Relaxed surfaces of HgIn2Te4 (I-4)

Miller indices refer to the conventional cell with roughly a = 6.3 Å, c = 12.4 Å. A slab's termination, or an adsorbate's site, needn't be the most stable one. Unless it was free, the lattice is the bulk crystal's, which may come from another functional.

A (101) slab (3 Hg, 6 In and 12 Te atoms), relaxed in r2SCAN+rVV10 with the first 10 atoms held:
21
Lattice="6.2845 0 0 -3.1423 6.9761 0 0 0 30.676" pbc="T T F"
Te 1.717 6.47 11.502
Hg 3.142 4.145 12.284
Te 1.396 1.965 12.781
In 0 6.926 13.687
Te -1.717 4.897 14.619
In 0 2.73 15.09
Te 4.888 0.418 15.846
Te 1.717 3.64 17.112
Hg 3.142 1.315 17.895
Te -1.746 6.11 18.392
Te 1.704 4.991 7.346
Te 1.313 0.594 8.614
In 2.732 2.893 8.719
In -0.039 5.624 9.406
Te -1.298 3.233 10.326
In -0.027 4.031 19.238
Te 4.525 2.068 20.279
In -3.089 6.93 20.702
Te 1.76 4.525 21.437
Hg -0.082 6.118 22.486
Te 1.107 0.726 23.159

A (100) slab (4 Hg, 8 In and 16 Te atoms), relaxed in r2SCAN+rVV10:
28
Lattice="6.2845 0 0 0 12.4567 0 0 0 27.259" pbc="T T F"
Te 1.282 7.49 7.001
Te 4.708 10.981 7.088
In 6.28 9.282 8.599
Hg 2.845 6.95 9.097
In 3.532 11.99 9.284
Te 4.825 1.767 10.279
Te 1.53 4.538 10.273
Te 1.575 10.635 10.618
Te 4.713 8.079 10.713
In 0.027 6.149 11.983
Hg 6.276 0.056 12.076
In 3.119 3.128 12.089
Te 1.706 7.917 13.431
Te 4.519 10.752 13.489
Te 1.437 1.689 13.828
Te 4.907 4.524 13.77
Hg 3.15 6.284 15.183
In 0.023 9.356 15.17
In 3.115 12.377 15.276
Te 4.713 1.85 16.546
Te 1.567 4.407 16.641
Te 4.602 7.995 16.98
Te 1.612 10.767 16.986
In 5.895 5.761 17.975
Hg 0.298 0.721 18.162
In 3.147 3.054 18.661
Te 4.719 4.752 20.171
Te 1.86 1.261 20.258

A (101) slab (3 Hg, 6 In and 12 Te atoms), relaxed in r2SCAN+rVV10 with the first 9 atoms held:
21
Lattice="6.2845 0 0 -3.1423 6.9761 0 0 0 29.9063" pbc="T T F"
Te -1.396 3.249 11.515
Te 1.717 6.47 12.781
Hg 3.142 4.145 13.564
Te 1.396 1.965 14.06
In 0 6.926 14.966
Te -1.717 4.897 15.899
In 0 2.73 16.369
Te 4.888 0.418 17.125
Te 1.717 3.64 18.392
Te 4.669 2.245 6.993
Te 1.441 4.846 8.412
Hg 5.918 0.367 8.482
In 3.231 2.829 9.223
Te 1.571 0.824 10.416
In 0.009 5.516 10.709
Hg 3.208 1.4 19.141
Te -1.599 6.062 19.579
In 0.061 3.994 20.638
In 2.79 6.611 21.456
Te 4.565 2.032 21.613
Te 1.569 4.651 22.871

A (110) slab (4 Hg, 8 In and 16 Te atoms), relaxed in r2SCAN+rVV10 with the first 14 atoms held:
28
Lattice="7.6512 0 0 -2.4892 7.2349 0 0 0 30.1409" pbc="T T F"
In 3.826 0 11.635
Te -1.218 6.05 11.614
Te 4.115 2.801 11.656
Te -0.1 2.827 13.63
Hg 0 0 13.857
In 2.581 3.617 13.857
Te 2.457 6.41 14.083
Te 3.852 2.432 16.058
In -1.245 3.617 16.079
Te -0.955 6.418 16.099
Te 2.481 6.444 18.074
In 0 0 18.3
Hg 2.581 3.617 18.3
Te -0.124 2.793 18.527
Te 3.904 2.388 7.003
Te -1.069 6.441 7.142
In 6.009 3.86 7.781
Hg 2.718 3.643 9.14
Te 2.507 6.467 9.208
In 0.031 0.054 9.365
Te 0.048 2.819 9.778
In 3.825 0.058 20.48
Te 4.12 2.86 20.646
Te -1.206 6.04 20.557
Hg -0.032 0.486 22.228
In 2.161 3.807 22.314
Te 2.511 6.504 22.923
Te -0.015 2.817 23.538

A (102) slab (5 Hg, 10 In and 20 Te atoms), relaxed in r2SCAN+rVV10 with the first 7 atoms held:
35
Lattice="6.2845 0 0 0 17.6961 0 0 0 23.6493" pbc="T T F"
Te 1.396 17.623 11.594
Hg 3.142 2.152 11.814
Te 1.717 4.606 11.809
Te 1.746 8.568 11.799
In 3.142 11 11.814
In 3.142 15.425 11.814
Te 1.426 13.205 12.055
Te 1.557 17.637 6.838
Te 1.192 8.827 7.044
Te 1.584 4.412 7.242
Te 1.611 12.998 7.191
In 2.67 15.354 7.883
In 2.801 2.044 7.981
Hg 2.862 7.039 8.083
Te 4.458 11.016 9.349
In 0.037 8.937 9.535
Hg 0.088 13.138 9.494
Te 5.002 1.855 9.629
In 0.007 4.367 9.565
Te 4.833 15.663 9.582
Te 4.688 6.603 10.025
Te 4.665 6.492 13.757
In 0.035 4.124 14.046
Hg 6.239 8.812 13.995
Te 4.924 11.303 14.015
Te 4.866 15.172 14.015
In 0.001 17.636 14.103
Te 4.449 2.083 14.326
In 2.727 6.445 15.665
In 2.773 11.138 15.733
Hg 2.617 15.389 15.743
Te 1.635 0.171 16.267
Te 1.466 4.204 16.434
Te 1.489 8.78 16.504
Te 1.458 13.152 16.843
